Relaxed structures: Ba2ThAg2Se5

Films of Ba2ThAg2Se5 with (010) faces were cut to different thicknesses. Each has the bulk's composition, and bare surfaces. Indices refer to the conventional cell of the ordered crystal (C2/m). The in-plane lattice was held at the bulk's, and all atoms relaxed.

Ba2ThAg2Se5 (C2/m), relaxed in PBEsol:
{"group": "C2/m", "cell": {"a": 14.202, "b": 4.347, "c": 10.066, "beta": 117.14}, "sites": [["Ag", "4i", 0.0655, 0.5, 0.2975], ["Ba", "4i", 0.1682, 0, 0.7061], ["Se", "2d", 0, 0.5, 0.5], ["Se", "4i", 0.1193, 0.5, 0.9457], ["Se", "4i", 0.1672, 0, 0.3035], ["Th", "2a", 0, 0, 0]]}

The (010) surface of Ba2ThAg2Se5 (C2/m), 4.3 Å film, relaxed in HSE06:
20
Lattice="13.2945 -0.0611 0 -2.8263 10.0458 0 0 0 15.1737" pbc="T T F"
Se 7.7 3.736 4.925
Se 2.768 6.249 4.925
Th 5.234 4.992 5.503
Ag 6.694 2.023 6.5
Ag 3.774 7.962 6.5
Se -1.413 5.023 7.194
Se 4.312 3.19 7.307
Se 6.157 6.795 7.307
Ba 3.606 0.099 7.555
Ba 1.628 4.893 7.619
Ba 8.84 5.092 7.619
Ba 6.862 9.885 7.555
Se 0.922 1.802 7.867
Se 9.546 8.183 7.867
Se 6.647 -0.031 7.98
Ag 11.834 2.908 8.674
Ag -1.366 7.076 8.674
Th 0 0 9.671
Se 10.828 1.195 10.249
Se -0.36 8.789 10.249

The (010) surface of Ba2ThAg2Se5 (C2/m), 4.3 Å film, relaxed in PBEsol:
20
Lattice="13.1375 -0.0002 0 -2.7482 9.6836 0 0 0 15.1737" pbc="T T F"
Se 7.602 3.432 5.367
Se 2.787 6.251 5.367
Th 5.195 4.842 5.916
Se -1.374 4.842 6.586
Ag 6.528 2.021 7.117
Ag 3.861 7.663 7.117
Ba 9.408 0.002 7.306
Ba 0.981 9.681 7.306
Se 1 1.709 7.422
Se 9.389 7.974 7.422
Se 4.195 3.133 7.751
Se 6.195 6.551 7.751
Ba 1.465 4.844 7.868
Ba 8.924 4.839 7.868
Ag 11.804 2.821 8.057
Ag -1.415 6.863 8.057
Se 6.569 0 8.588
Th 0 0 9.257
Se 10.73 1.41 9.807
Se -0.341 8.274 9.807

The (010) surface of Ba2ThAg2Se5 (C2/m), 4.3 Å film, relaxed in r2SCAN:
20
Lattice="13.3055 -0.0168 0 -2.7955 9.9621 0 0 0 15.1737" pbc="T T F"
Se 7.702 3.624 5.195
Se 2.808 6.321 5.195
Th 5.255 4.973 5.758
Se -1.398 4.981 6.825
Ag 6.69 2.035 6.868
Ag 3.82 7.911 6.868
Ba 3.692 0.056 7.363
Ba 6.817 9.89 7.363
Se 0.95 1.767 7.587
Se 4.305 3.206 7.586
Se 6.205 6.74 7.586
Se 9.56 8.178 7.587
Ba 1.563 4.917 7.811
Ba 8.947 5.028 7.811
Se 6.653 -0.008 8.349
Ag 11.871 2.921 8.306
Ag -1.361 7.024 8.306
Th 0 0 9.416
Se 10.858 1.332 9.979
Se -0.348 8.614 9.979

The (010) surface of Ba2ThAg2Se5 (C2/m), 6.5 Å film, relaxed in HSE06:
30
Lattice="13.2945 -0.0611 0 -2.8263 10.0458 0 0 0 17.3475" pbc="T T F"
Se 6.701 2.732 6.01
Se 3.767 7.252 6.01
Se -1.413 5.023 6.333
Ba 4.212 0.127 6.518
Ba 6.256 9.858 6.518
Se 1.452 1.453 6.59
Se 9.016 8.532 6.59
Th 5.234 4.992 6.666
Ag 12.541 2.59 6.868
Ag -2.073 7.395 6.868
Th 0 0 8.674
Se 6.647 -0.031 8.674
Se 10.7 1.55 8.674
Ag 6.555 2.578 8.674
Se 3.725 3.766 8.674
Ba 9.757 4.614 8.674
Ba 0.711 5.37 8.674
Se 6.743 6.219 8.674
Ag 3.913 7.406 8.674
Se -0.231 8.434 8.674
Ag 12.541 2.59 10.48
Ag -2.073 7.395 10.48
Th 5.234 4.992 10.681
Ba 4.212 0.127 10.829
Se 1.452 1.453 10.758
Se 9.016 8.532 10.758
Ba 6.256 9.858 10.829
Se -1.413 5.023 11.015
Se 6.701 2.732 11.338
Se 3.767 7.252 11.338

The (010) surface of Ba2ThAg2Se5 (C2/m), 6.5 Å film, relaxed in PBEsol:
30
Lattice="13.1375 -0.0002 0 -2.7482 9.6836 0 0 0 17.3475" pbc="T T F"
Se 6.815 2.683 6.078
Se 3.575 7 6.078
Se -1.374 4.842 6.283
Ba 4.185 0.255 6.564
Se 1.403 1.551 6.638
Se 8.987 8.133 6.638
Ba 6.204 9.428 6.564
Th 5.195 4.842 6.705
Ag 12.255 2.529 7.038
Ag -1.865 7.154 7.038
Th 0 0 8.674
Se 6.569 0 8.674
Se 10.462 1.519 8.674
Ag 6.659 2.578 8.674
Se 3.81 3.411 8.674
Ba 9.603 4.661 8.674
Ba 0.787 5.023 8.674
Se 6.579 6.273 8.674
Ag 3.73 7.106 8.674
Se -0.072 8.164 8.674
Ag 12.255 2.529 10.309
Ag -1.865 7.154 10.309
Th 5.195 4.842 10.642
Se 1.403 1.551 10.71
Se 8.987 8.133 10.71
Ba 4.185 0.255 10.784
Ba 6.204 9.428 10.784
Se -1.374 4.842 11.065
Se 6.815 2.683 11.27
Se 3.575 7 11.27

The (010) surface of Ba2ThAg2Se5 (C2/m), 6.5 Å film, relaxed in r2SCAN:
30
Lattice="13.3055 -0.0168 0 -2.7955 9.9621 0 0 0 17.3475" pbc="T T F"
Se 6.833 2.768 6.029
Se 3.677 7.177 6.029
Se -1.398 4.981 6.316
Ba 4.223 0.17 6.52
Ba 6.287 9.775 6.52
Se 1.434 1.504 6.596
Se 9.076 8.441 6.596
Th 5.255 4.973 6.665
Ag 12.5 2.605 6.961
Ag -1.99 7.341 6.961
Th 0 0 8.674
Se 6.653 -0.008 8.674
Se 10.655 1.574 8.674
Ag 6.699 2.606 8.674
Se 3.817 3.639 8.674
Ba 9.736 4.702 8.674
Ba 0.774 5.243 8.674
Se 6.692 6.306 8.674
Ag 3.811 7.34 8.674
Se -0.145 8.371 8.674
Ag 12.5 2.605 10.386
Ag -1.99 7.341 10.386
Th 5.255 4.973 10.683
Ba 4.223 0.17 10.827
Se 1.434 1.504 10.752
Se 9.076 8.441 10.752
Ba 6.287 9.775 10.827
Se -1.398 4.981 11.032
Se 6.833 2.768 11.319
Se 3.677 7.177 11.319

The (010) surface of Ba2ThAg2Se5 (C2/m), 8.7 Å film, relaxed in HSE06:
40
Lattice="13.2945 -0.0611 0 -2.8263 10.0458 0 0 0 19.5212" pbc="T T F"
Se -1.413 5.023 5.747
Se 6.98 2.91 6.186
Se 3.488 7.074 6.186
Se 1.361 1.795 6.663
Ag 12.24 2.657 6.742
Ag -1.772 7.327 6.742
Se 9.107 8.19 6.663
Th 5.234 4.992 6.91
Ba 4.343 0.646 7.036
Ba 6.125 9.338 7.036
Ba 9.533 4.685 7.909
Ba 0.935 5.3 7.909
Th 0 0 8.345
Se 10.727 1.446 8.514
Se -0.259 8.539 8.514
Ag 6.715 2.564 8.811
Se 3.951 3.486 8.801
Se 6.517 6.499 8.801
Ag 3.753 7.421 8.811
Se 6.647 -0.031 9.277
Se -1.413 5.023 10.244
Se 1.283 1.507 10.721
Ag 11.813 2.367 10.71
Ag -1.345 7.618 10.71
Se 9.185 8.478 10.721
Se 7.802 3.485 11.008
Se 2.667 6.499 11.008
Th 5.234 4.992 11.176
Ba 8.995 0.247 11.612
Ba 1.473 9.738 11.612
Ba 0.891 4.346 12.485
Ba 9.577 5.639 12.485
Th 0 0 12.611
Ag 6.289 2.274 12.779
Ag 4.18 7.711 12.779
Se 3.873 3.197 12.858
Se 6.595 6.787 12.858
Se 11.548 2.021 13.335
Se -1.08 7.964 13.335
Se 6.647 -0.031 13.774

The (010) surface of Ba2ThAg2Se5 (C2/m), 8.7 Å film, relaxed in PBEsol:
40
Lattice="13.1375 -0.0002 0 -2.7482 9.6836 0 0 0 19.5212" pbc="T T F"
Se -1.374 4.842 5.788
Se 6.979 2.752 6.186
Se 3.41 6.932 6.186
Se 1.361 1.779 6.766
Th 5.195 4.842 6.837
Se 9.028 7.905 6.766
Ag 12.081 2.626 6.915
Ag -1.692 7.058 6.915
Ba 4.348 0.492 7.005
Ba 6.041 9.192 7.005
Ba 9.396 4.611 7.955
Ba 0.993 5.072 7.955
Th 0 0 8.465
Se 10.566 1.453 8.632
Se -0.177 8.231 8.632
Se 3.94 3.314 8.73
Se 6.45 6.369 8.73
Ag 6.585 2.528 8.757
Ag 3.804 7.155 8.757
Se 6.569 0 9.324
Se -1.374 4.842 10.197
Se 1.255 1.527 10.791
Ag 11.747 2.314 10.764
Ag -1.358 7.37 10.764
Se 9.134 8.156 10.791
Se 7.766 3.389 10.889
Se 2.623 6.295 10.889
Th 5.195 4.842 11.056
Ba 8.936 0.23 11.566
Ba 1.454 9.453 11.566
Ba 0.847 4.35 12.516
Ba 9.543 5.333 12.516
Ag 6.251 2.216 12.606
Ag 4.138 7.468 12.606
Th 0 0 12.684
Se 3.833 3.063 12.755
Se 6.556 6.62 12.755
Se 11.353 2.09 13.335
Se -0.964 7.594 13.335
Se 6.569 0 13.733

The (010) surface of Ba2ThAg2Se5 (C2/m), 8.7 Å film, relaxed in r2SCAN:
40
Lattice="13.3055 -0.0168 0 -2.7955 9.9621 0 0 0 19.5212" pbc="T T F"
Se -1.398 4.981 5.751
Se 7.033 2.883 6.153
Se 3.477 7.063 6.153
Se 1.354 1.794 6.678
Se 9.156 8.151 6.678
Ag 12.233 2.689 6.815
Th 5.255 4.973 6.85
Ag -1.723 7.256 6.815
Ba 4.367 0.582 6.991
Ba 6.143 9.363 6.991
Ba 9.534 4.728 7.93
Ba 0.976 5.217 7.93
Th 0 0 8.386
Se 10.72 1.475 8.562
Se -0.21 8.47 8.562
Ag 6.741 2.572 8.766
Se 3.995 3.445 8.757
Se 6.515 6.5 8.757
Ag 3.769 7.373 8.766
Se 6.653 -0.008 9.276
Se -1.398 4.981 10.245
Se 1.26 1.527 10.764
Ag 11.82 2.384 10.756
Ag -1.31 7.562 10.756
Se 9.25 8.418 10.764
Se 7.84 3.48 10.959
Se 2.67 6.465 10.959
Th 5.255 4.973 11.135
Ba 9.026 0.228 11.591
Ba 1.484 9.718 11.591
Ba 0.888 4.39 12.53
Ba 9.622 5.555 12.53
Th 0 0 12.671
Ag 6.328 2.267 12.707
Ag 4.182 7.679 12.707
Se 3.901 3.179 12.843
Se 6.609 6.767 12.843
Se 11.528 2.073 13.368
Se -1.018 7.872 13.368
Se 6.653 -0.008 13.77
